Relaxed structures: amorphous Si53Al47 oxynitride with 39% N

A learned potential made each cell by melting and quenching, and DFT then relaxed it at 0 K.

A cell of the glass, with its volume free (Al19N23O36Si21), relaxed in r2SCAN+rVV10:
99
Lattice="10.357 0 0 0 10.357 0 0 0 10.357" pbc="T T T"
O 6.538 1.359 0.213
O 6.695 6.412 0.269
O 4.017 6.798 0.292
Al 9.564 3.309 0.361
Si 10.162 6.457 0.393
N 2.475 0.902 0.75
O 8.284 9.088 0.755
Al 6.752 4.674 0.872
Al 2.596 2.777 0.98
N 1.192 7.262 0.995
O 0.74 2.675 1.275
Al 7.351 7.654 1.435
O 4.397 2.556 1.497
N 8.266 3.944 1.457
O 9.017 6.714 1.672
Al 5.826 1.39 1.786
Al 4.488 6.566 1.986
Si 2.973 0.195 2.208
O 10.071 0.286 2.222
O 5.681 7.883 2.184
O 2.935 4.144 2.259
O 2.581 8.974 2.253
Al 8.577 9.878 2.336
O 4.658 0.122 2.393
N 5.527 5.036 2.444
Si 0.529 1.63 2.585
Si 1.621 7.693 2.572
O 7.181 0.501 2.71
O 0.54 5.134 2.715
Si 4.635 3.54 2.819
Al 9.332 4.305 2.858
O 6.084 2.609 3.162
N 2.981 6.62 3.218
N 7.915 8.382 3.245
N 2.023 1.087 3.32
Si 2.024 5.051 3.312
Si 9.129 7.195 3.343
Al 5.857 9.262 3.384
N 9.91 2.656 3.511
N 0.366 7.681 3.718
Al 6.482 5.569 3.989
N 8.409 5.682 4.067
Al 7.014 1.572 4.252
O 3.983 3.155 4.273
N 4.479 8.744 4.603
O 2.02 4.628 4.817
Si 3.844 7.183 4.817
O 6.17 0.141 4.855
Al 1.875 0.58 5.079
Si 9.774 2.627 5.143
N 5.256 6.2 5.148
N 8.166 2.277 5.485
O 3.739 0.85 5.628
Al 0.835 7.835 5.553
Si 4.167 2.53 5.737
O 1.168 9.529 5.725
Si 4.889 9.932 5.716
N 0.887 1.994 5.827
O 9.975 4.208 5.767
Si 8.909 5.482 5.795
O 5.75 2.675 5.997
N 2.614 7.169 5.975
O 9.765 6.808 6.166
Al 1.552 3.856 6.282
N 7.426 4.843 6.547
Si 7.216 3.081 6.649
Al 5.978 6.067 6.818
N 3.207 3.113 6.945
N 5.333 9.666 7.312
O 9.577 0.922 7.503
Si 0.613 1.676 7.495
O 1.852 5.16 7.49
Si 2.829 6.471 7.466
O 6.709 7.308 7.921
O 0.49 3.231 7.957
O 4.476 6.209 7.95
N 7.216 2.251 8.151
Si 6.602 8.935 8.191
N 1.919 1.096 8.403
Si 3.159 2.354 8.45
Si 8.429 1.14 8.633
N 8.037 9.746 8.647
O 2.087 7.169 8.682
Al 4.464 10.093 8.924
N 4.548 1.584 8.953
Al 1.213 4.463 8.975
Si 6.006 2.362 9.408
Al 5.403 6.932 9.476
O 2.614 3.468 9.634
O 9.469 7.427 9.579
O 5.607 8.779 9.583
O 2.972 9.329 9.593
Si 9.195 9.009 9.714
Si 1.756 0.138 9.805
O 0.295 9.751 9.799
O 9.209 1.797 9.882
O 5.9 3.918 9.876
N 10.334 4.922 10.13
Al 2.536 7.69 10.222

A cell of the glass, with its volume free (Al19N23O36Si21), relaxed in r2SCAN+rVV10:
99
Lattice="10.4121 0 0 0 10.4121 0 0 0 10.4121" pbc="T T T"
O 9.568 1.715 0.064
N 3.375 4.475 0.217
O 8.242 10.166 0.151
Al 5.107 5.125 0.322
Si 6.661 10.069 0.494
O 1.289 10.4 1.035
N 8.489 6.236 1.071
O 3.935 0.623 1.221
Si 5.132 1.854 1.166
Si 4.969 7.651 1.167
O 6.202 8.684 1.169
N 0.984 3.48 1.343
Al 10.237 6.918 1.25
Al 8.631 1.212 1.445
Si 2.26 4.606 1.494
O 1.501 6.06 1.451
N 6.581 0.972 1.659
O 5.718 6.207 1.746
N 3.662 8.229 1.991
O 4.906 2.952 2.315
Si 7.385 6.089 2.347
N 0.432 8.098 2.425
Si 0.745 9.69 2.389
Al 2.118 7.319 2.578
Si 10.403 3.461 2.686
Al 3.634 9.975 2.695
O 9.823 0.168 2.842
N 9.049 2.459 2.785
O 3.017 4.682 2.943
O 7.328 4.644 3.04
O 7.581 7.291 3.399
O 10.326 4.847 3.478
O 2.026 9.89 3.478
Al 6.215 0.862 3.635
Al 4.279 3.757 3.753
O 4.492 0.515 3.897
Si 9.734 1.43 3.968
O 0.808 2.406 3.957
O 2.319 7.165 4.305
O 6.74 2.335 4.403
N 7.001 9.864 4.418
Si 7.104 3.912 4.51
Si 7.06 8.202 4.654
N 5.581 4.592 4.998
O 5.639 7.422 5.071
Al 2.07 8.76 5.121
N 3.519 2.766 5.156
Al 9.96 4.87 5.184
Si 1.809 2.667 5.357
O 8.36 4.308 5.45
N 9.368 1.088 5.554
O 0.087 6.492 5.61
Al 3.724 0.866 5.714
N 0.421 9.278 5.658
Si 5.177 6.065 5.806
Al 2.002 6.187 5.794
N 8.214 8.149 5.95
O 3.399 9.571 5.868
Al 7.968 10.332 5.895
N 1.161 4.176 6.032
O 3.62 5.467 6.024
Si 9.914 7.957 6.086
N 1.749 1.263 6.225
Si 0.298 0.399 6.514
Al 4.374 3.768 6.507
O 2.275 7.614 6.761
O 4.913 0.84 7.099
O 5.541 6.118 7.406
Al 3.294 8.824 7.525
O 5.654 3.474 7.603
N 7.485 10.168 7.704
Si 1.407 4.11 7.752
N 9.947 7.866 7.814
Al 8.106 8.384 7.848
N 5.09 8.65 7.873
O 3.046 3.636 8.015
Si 5.778 10.206 7.993
N 10.21 0.212 8.147
O 1.279 5.676 8.214
Si 5.671 7.264 8.567
O 0.481 3.239 8.664
Si 0.005 6.54 8.747
Al 0.651 9.13 8.83
O 7.6 2.225 8.925
Al 8.694 0.858 8.975
Si 6.378 3.22 9.006
N 2.431 9.445 8.989
O 9.254 5.464 9.064
N 7.282 7.313 9.073
Si 3.481 3.126 9.599
O 5.716 0.008 9.656
O 2.378 1.939 9.917
N 6.663 4.689 9.897
Si 7.89 5.897 9.88
N 5.043 2.547 9.988
O 4.786 6.899 10.038
O 0.306 7.522 10.039
Al 0.645 2.511 10.224
Al 2.642 0.18 10.334
